Relaxed crystal structures

RuSiO5 (P4/nmm), relaxed in r2SCAN+rVV10:
{"group": "P4/nmm", "origin": 2, "cell": {"a": 6.461, "c": 3.725}, "sites": [["Ru", "2c", 0.25, 0.25, 0.2363], ["Si", "2a", 0.75, 0.25, 0], ["O", "2c", 0.25, 0.25, 0.7376], ["O", "8i", 0.25, 0.5426, 0.2436]]}

RuSiO5 (P1), relaxed in r2SCAN+rVV10:
{"group": "P1", "cell": {"a": 5.361, "b": 8.925, "c": 14.523, "alpha": 85.4, "beta": 89.96, "gamma": 89.98}, "sites": [["Ru", "1a", 0, 0, 0], ["Ru", "1a", 0.0003, 0.5005, 0.0002], ["Ru", "1a", 0.2185, 0.2758, 0.8047], ["Ru", "1a", 0.2187, 0.7759, 0.8054], ["Ru", "1a", 0.4997, 0.2584, 0], ["Ru", "1a", 0.5008, 0.7585, 0.0003], ["Ru", "1a", 0.7186, 0.0336, 0.8052], ["Ru", "1a", 0.7187, 0.5342, 0.8049], ["Si", "1a", 0.2597, 0.0134, 0.288], ["Si", "1a", 0.2632, 0.6699, 0.2883], ["Si", "1a", 0.2629, 0.9839, 0.5103], ["Si", "1a", 0.2658, 0.6409, 0.5108], ["Si", "1a", 0.7597, 0.1699, 0.288], ["Si", "1a", 0.7632, 0.1408, 0.5103], ["Si", "1a", 0.763, 0.5138, 0.2877], ["Si", "1a", 0.7655, 0.4841, 0.5097], ["O", "1a", 0.0011, 0.0435, 0.5488], ["O", "1a", 0.0054, 0.5683, 0.5486], ["O", "1a", 0.0152, 0.103, 0.2485], ["O", "1a", 0.0214, 0.5876, 0.2488], ["O", "1a", 0.2262, 0.1667, 0.7151], ["O", "1a", 0.2263, 0.6628, 0.7178], ["O", "1a", 0.2343, 0.8712, 0.9325], ["O", "1a", 0.2347, 0.3715, 0.9318], ["O", "1a", 0.2446, 0.8456, 0.2569], ["O", "1a", 0.2609, 0.0089, 0.3991], ["O", "1a", 0.2617, 0.617, 0.0382], ["O", "1a", 0.264, 0.1154, 0.0379], ["O", "1a", 0.2648, 0.6455, 0.3995], ["O", "1a", 0.2904, 0.8084, 0.5428], ["O", "1a", 0.4546, 0.918, 0.7669], ["O", "1a", 0.4572, 0.4181, 0.7673], ["O", "1a", 0.4845, 0.1629, 0.8727], ["O", "1a", 0.4847, 0.6628, 0.8732], ["O", "1a", 0.4887, 0.3698, 0.0884], ["O", "1a", 0.4969, 0.8699, 0.0887], ["O", "1a", 0.5022, 0.0697, 0.5486], ["O", "1a", 0.5053, 0.5448, 0.5491], ["O", "1a", 0.5149, 0.0908, 0.2486], ["O", "1a", 0.5207, 0.6061, 0.2484], ["O", "1a", 0.7261, 0.1674, 0.7162], ["O", "1a", 0.7265, 0.6681, 0.7161], ["O", "1a", 0.7344, 0.4054, 0.9321], ["O", "1a", 0.735, 0.9043, 0.9321], ["O", "1a", 0.7447, 0.3459, 0.2569], ["O", "1a", 0.7612, 0.1444, 0.399], ["O", "1a", 0.7625, 0.6318, 0.0387], ["O", "1a", 0.763, 0.1335, 0.0376], ["O", "1a", 0.7631, 0.5106, 0.3987], ["O", "1a", 0.7916, 0.3085, 0.5411], ["O", "1a", 0.9556, 0.4018, 0.767], ["O", "1a", 0.9559, 0.9009, 0.7673], ["O", "1a", 0.9835, 0.6288, 0.8737], ["O", "1a", 0.9848, 0.1293, 0.8725], ["O", "1a", 0.9887, 0.8666, 0.0891], ["O", "1a", 0.9967, 0.3654, 0.0881]]}

RuSiO5 (P21), relaxed in r2SCAN+rVV10:
{"group": "P2_1", "cell": {"a": 33.954, "b": 4.777, "c": 5.224, "beta": 92.07}, "sites": [["Si", "2a", 0.0044, 0.2988, 0.8316], ["Si", "2a", 0.0634, 0.9717, 0.5248], ["Si", "2a", 0.1254, 0.265, 0.2139], ["Si", "2a", 0.1324, 0.7749, 0.8655], ["Si", "2a", 0.1912, 0.4189, 0.5816], ["O", "2a", 0.0099, 0.6172, 0.9277], ["O", "2a", 0.029, 0.7802, 0.3955], ["O", "2a", 0.0456, 0.183, 0.7324], ["O", "2a", 0.0831, 0.1583, 0.3041], ["O", "2a", 0.0951, 0.7667, 0.6652], ["O", "2a", 0.1235, 0.5846, 0.1141], ["O", "2a", 0.1396, 0.0871, 0.9722], ["O", "2a", 0.1564, 0.2273, 0.4548], ["O", "2a", 0.1712, 0.6828, 0.7185], ["O", "2a", 0.2187, 0.4913, 0.3402], ["O", "2a", 0.2187, 0.2795, 0.8075], ["Ru", "2a", 0.2694, 0.1343, 0.8657], ["Ru", "2a", 0.2696, 0.648, 0.3649], ["O", "2a", 0.2572, 0.8204, 0.6642], ["O", "2a", 0.2558, -0.0444, 1.161], ["O", "2a", 0.2898, 0.4737, 1.0526], ["O", "2a", 0.2904, 0.3072, 0.5539], ["O", "2a", 0.3247, 0.8072, 0.3663], ["O", "2a", 0.3247, -0.02, 0.8691], ["Ru", "2a", 0.3482, 0.1428, 0.5563], ["Ru", "2a", 0.3479, 0.6457, 1.0553], ["O", "2a", 0.3581, 0.471, 0.7538], ["O", "2a", 0.3584, 0.3159, 0.2546], ["O", "2a", 0.3908, -0.0266, 0.6293], ["O", "2a", 0.3908, 0.8105, 1.129], ["Ru", "2a", 0.4628, 0.2939, 0.2409], ["O", "2a", 0.4321, 0.3238, -0.0172], ["O", "2a", 0.4422, 0.4551, 0.4891], ["O", "2a", 0.5066, 0.4431, 0.1823], ["O", "2a", 0.4696, -0.0457, 0.3156]]}

Si4O8(O2) (P1), relaxed in r2SCAN+rVV10:
{"group": "P1", "cell": {"a": 5.179, "b": 5.187, "c": 7.367, "alpha": 90.78, "beta": 91, "gamma": 89.33}, "sites": [["Si", "1a", 0, 0, 0], ["Si", "1a", -0.0141, 0.5011, 0.2477], ["Si", "1a", 0.4875, 0.5018, 0.4986], ["Si", "1a", 0.4979, 0.003, 0.7505], ["O", "1a", 0.0479, 0.2346, 0.1415], ["O", "1a", 0.9742, 0.7296, 0.1023], ["O", "1a", 0.2413, 0.9814, 0.8672], ["O", "1a", 0.7383, 0.0556, 0.8863], ["O", "1a", 0.5403, 0.7349, 0.6408], ["O", "1a", 0.4763, 0.2389, 0.6111], ["O", "1a", 0.7126, 0.4824, 0.3495], ["O", "1a", 0.2149, 0.5515, 0.3949], ["O", "1a", 0.0016, 0.0586, 0.5366], ["O", "1a", 0.8594, 0.9754, 0.4194]]}

RuSiO5 (P2), relaxed in r2SCAN+rVV10:
{"group": "P2", "cell": {"a": 26.681, "b": 4.8, "c": 5.214, "beta": 94.27}, "sites": [["Ru", "2e", 0.3397, 0.75, 0.7258], ["Ru", "2e", 0.3396, 0.2649, 0.2282], ["Ru", "2e", 0.4373, 0.765, 0.4365], ["Ru", "2e", 0.4373, 0.249, 0.9367], ["Si", "2e", 0.0339, 0.0453, 0.2657], ["Si", "2e", 0.106, 0.5515, 0.3117], ["Si", "2e", 0.1734, 0.5597, 0.8506], ["Si", "2e", 0.2428, 0.0624, 0.8904], ["O", "1a", 0, 0.0004, 0], ["O", "1b", 0, 0.9645, 0.5], ["O", "2e", 0.0559, 0.3583, 0.3016], ["O", "2e", 0.0839, 0.8589, 0.2582], ["O", "2e", 0.1376, 0.5524, 0.5874], ["O", "2e", 0.1436, 0.4643, 0.0955], ["O", "2e", 0.1948, 0.8662, 0.9196], ["O", "2e", 0.2212, 0.3641, 0.8075], ["O", "2e", 0.2771, 0.0852, 0.1617], ["O", "2e", 0.2776, 0.9375, 0.6748], ["O", "2e", 0.3217, 0.4458, 0.5167], ["O", "2e", 0.3225, 0.5716, 0.0178], ["O", "2e", 0.367, 0.0883, 0.9203], ["O", "2e", 0.3665, 0.9269, 0.4189], ["O", "2e", 0.4103, 0.5895, 0.7454], ["O", "2e", 0.4103, 0.4238, 0.2468], ["O", "2e", 0.4547, 0.0752, 0.6406], ["O", "2e", 0.4549, 0.939, 0.1407], ["O", "1d", 0.5, 0.5956, 0.5], ["O", "1c", 0.5, 0.4182, 0], ["O", "2e", 0.0724, 0.2406, 0.8002], ["O", "2e", 0.0988, 0.0434, 0.7632]]}

RuSiO5 (P1), relaxed in r2SCAN+rVV10:
{"group": "P1", "cell": {"a": 4.755, "b": 5.251, "c": 26.316, "alpha": 94.12, "beta": 90.06, "gamma": 90.05}, "sites": [["Ru", "1a", 0, 0, 0], ["Ru", "1a", 0.0013, 0.1229, 0.1271], ["Ru", "1a", 0.0149, 0.2887, 0.9003], ["Ru", "1a", 0.0164, 0.8336, 0.2265], ["Ru", "1a", 0.502, 0.7889, 0.9013], ["Ru", "1a", 0.5044, 0.3334, 0.2256], ["Ru", "1a", 0.515, 0.6238, 0.1272], ["Ru", "1a", 0.5158, 0.4992, 0], ["Si", "1a", 0.3076, 0.9069, 0.7285], ["Si", "1a", 0.3111, 0.2149, 0.3985], ["Si", "1a", 0.3156, 0.3744, 0.6631], ["Si", "1a", 0.3182, 0.7492, 0.464], ["Si", "1a", 0.8153, 0.3061, 0.5956], ["Si", "1a", 0.816, 0.7777, 0.5318], ["Si", "1a", 0.8166, 0.9491, 0.8009], ["Si", "1a", 0.8192, 0.1722, 0.3261], ["O", "1a", 0.1228, 0.8727, 0.7791], ["O", "1a", 0.1249, 0.2505, 0.3481], ["O", "1a", 0.1434, 0.3429, 0.6101], ["O", "1a", 0.1447, 0.7708, 0.5168], ["O", "1a", 0.1722, 0.0614, 0.0635], ["O", "1a", 0.1746, 0.3078, 0.9721], ["O", "1a", 0.1773, 0.8111, 0.1548], ["O", "1a", 0.1966, 0.5776, 0.8828], ["O", "1a", 0.2007, 0.5464, 0.2442], ["O", "1a", 0.216, 0.1525, 0.6988], ["O", "1a", 0.2162, 0.9702, 0.4283], ["O", "1a", 0.2678, 0.6574, 0.6898], ["O", "1a", 0.2775, 0.4655, 0.4371], ["O", "1a", 0.3222, 0.046, 0.2437], ["O", "1a", 0.322, 0.0779, 0.8834], ["O", "1a", 0.3379, 0.3127, 0.1547], ["O", "1a", 0.3396, 0.8065, 0.9725], ["O", "1a", 0.3443, 0.3914, 0.7932], ["O", "1a", 0.3442, 0.5609, 0.0635], ["O", "1a", 0.3474, 0.7311, 0.3339], ["O", "1a", 0.5389, 0.4468, 0.7669], ["O", "1a", 0.5426, 0.6746, 0.36], ["O", "1a", 0.6249, 0.9506, 0.75], ["O", "1a", 0.6273, 0.1693, 0.3769], ["O", "1a", 0.6439, 0.3423, 0.6487], ["O", "1a", 0.6444, 0.7944, 0.479], ["O", "1a", 0.6784, 0.4816, 0.928], ["O", "1a", 0.6813, 0.6436, 0.1989], ["O", "1a", 0.6899, 0.2049, 0.0181], ["O", "1a", 0.6922, 0.9154, 0.109], ["O", "1a", 0.7019, 0.745, 0.8396], ["O", "1a", 0.704, 0.3761, 0.2873], ["O", "1a", 0.7266, 0.5196, 0.5575], ["O", "1a", 0.7536, 0.0238, 0.5701], ["O", "1a", 0.8239, 0.4156, 0.1093], ["O", "1a", 0.8264, 0.7044, 0.0177], ["O", "1a", 0.8365, 0.2189, 0.836], ["O", "1a", 0.8377, 0.1401, 0.1979], ["O", "1a", 0.8381, 0.9849, 0.9291], ["O", "1a", 0.84, 0.9027, 0.2909]]}

Ru4Si5O20 (C2), relaxed in r2SCAN+rVV10:
{"group": "C2", "cell": {"a": 53.583, "b": 4.782, "c": 5.221, "beta": 89.74}, "sites": [["Ru", "4c", 0.4206, 0.1343, 0.7959], ["Ru", "4c", 0.4207, 0.6513, 0.2951], ["Ru", "4c", 0.4688, 0.1505, 0.4618], ["Ru", "4c", 0.4688, 0.6369, 0.9616], ["Si", "4c", 0.2528, 0.2995, 0.8306], ["Si", "4c", 0.2901, 0.9724, 0.5082], ["Si", "4c", 0.3294, 0.2655, 0.1806], ["Si", "4c", 0.3338, 0.7753, 0.8306], ["Si", "4c", 0.3711, 0.4199, 0.5308], ["O", "4c", 0.2563, 0.6175, 0.9254], ["O", "4c", 0.2683, 0.7814, 0.3881], ["O", "4c", 0.2789, 0.1836, 0.7207], ["O", "4c", 0.3026, 0.1589, 0.2823], ["O", "4c", 0.3102, 0.7672, 0.6399], ["O", "4c", 0.3281, 0.5849, 0.0814], ["O", "4c", 0.3384, 0.0873, 0.9352], ["O", "4c", 0.3491, 0.2281, 0.4131], ["O", "4c", 0.3584, 0.6831, 0.6737], ["O", "4c", 0.3884, 0.4942, 0.2823], ["O", "4c", 0.3885, 0.2799, 0.7491], ["O", "4c", 0.4128, 0.8216, 0.5966], ["O", "4c", 0.4119, 0.9575, 0.0936], ["O", "4c", 0.4334, 0.4747, 0.9695], ["O", "4c", 0.4337, 0.3096, 0.4704], ["O", "4c", 0.4557, 0.8111, 0.2866], ["O", "4c", 0.4557, 0.9782, 0.7894], ["O", "4c", 0.4774, 0.4614, 0.6599], ["O", "4c", 0.4774, 0.3259, 0.1601], ["O", "2b", 0, 0.4827, 0.5], ["O", "2a", 0, 0.3042, 0]]}

RuSiO5 (C2/m), relaxed in r2SCAN+rVV10:
{"group": "C2/m", "cell": {"a": 9.168, "b": 5.255, "c": 15.847, "beta": 90.54}, "sites": [["Ru", "4i", 0.0708, 0, 0.1725], ["Ru", "4i", 0.3492, 0, 0.9026], ["Si", "4i", 0.3325, 0, 0.3984], ["Si", "4i", 0.3367, 0, 0.6017], ["O", "4i", 0.0219, 0, 0.7393], ["O", "4i", 0.2553, 0, 0.9906], ["O", "4i", 0.3383, 0, 0.5], ["O", "4i", 0.4973, 0, 0.3629], ["O", "8j", -0.0023, 0.2502, 0.9045], ["O", "8j", 0.2187, 0.2511, 0.1748], ["O", "8j", 0.2464, 0.249, 0.3657]]}

RuO3 (P21/c), relaxed in r2SCAN+rVV10:
{"group": "P2_1/c", "cell": {"a": 7.457, "b": 4.372, "c": 5.439, "beta": 102.83}, "sites": [["Ru", "4e", 0.8057, 0.0086, 0.5808], ["O", "4e", 0.9415, 0.2794, 0.8595], ["O", "4e", 0.7307, 0.7361, 0.3176], ["O", "4e", 0.6292, 0.2593, 0.5213]]}

RuSiO5 (C2/m), relaxed in r2SCAN+U:
{"group": "C2/m", "cell": {"a": 9.219, "b": 5.246, "c": 16.64, "beta": 90.92}, "sites": [["Ru", "4i", 0.069, 0, 0.1734], ["Ru", "4i", 0.3499, 0, 0.8984], ["Si", "4i", 0.3315, 0, 0.4031], ["Si", "4i", 0.3377, 0, 0.5969], ["O", "4i", 0.0235, 0, 0.7432], ["O", "4i", 0.2563, 0, 0.9814], ["O", "4i", 0.337, 0, 0.5], ["O", "4i", 0.4959, 0, 0.3704], ["O", "8j", -0.0019, 0.2497, 0.9011], ["O", "8j", 0.2169, 0.2509, 0.1763], ["O", "8j", 0.2453, 0.2494, 0.3717]]}
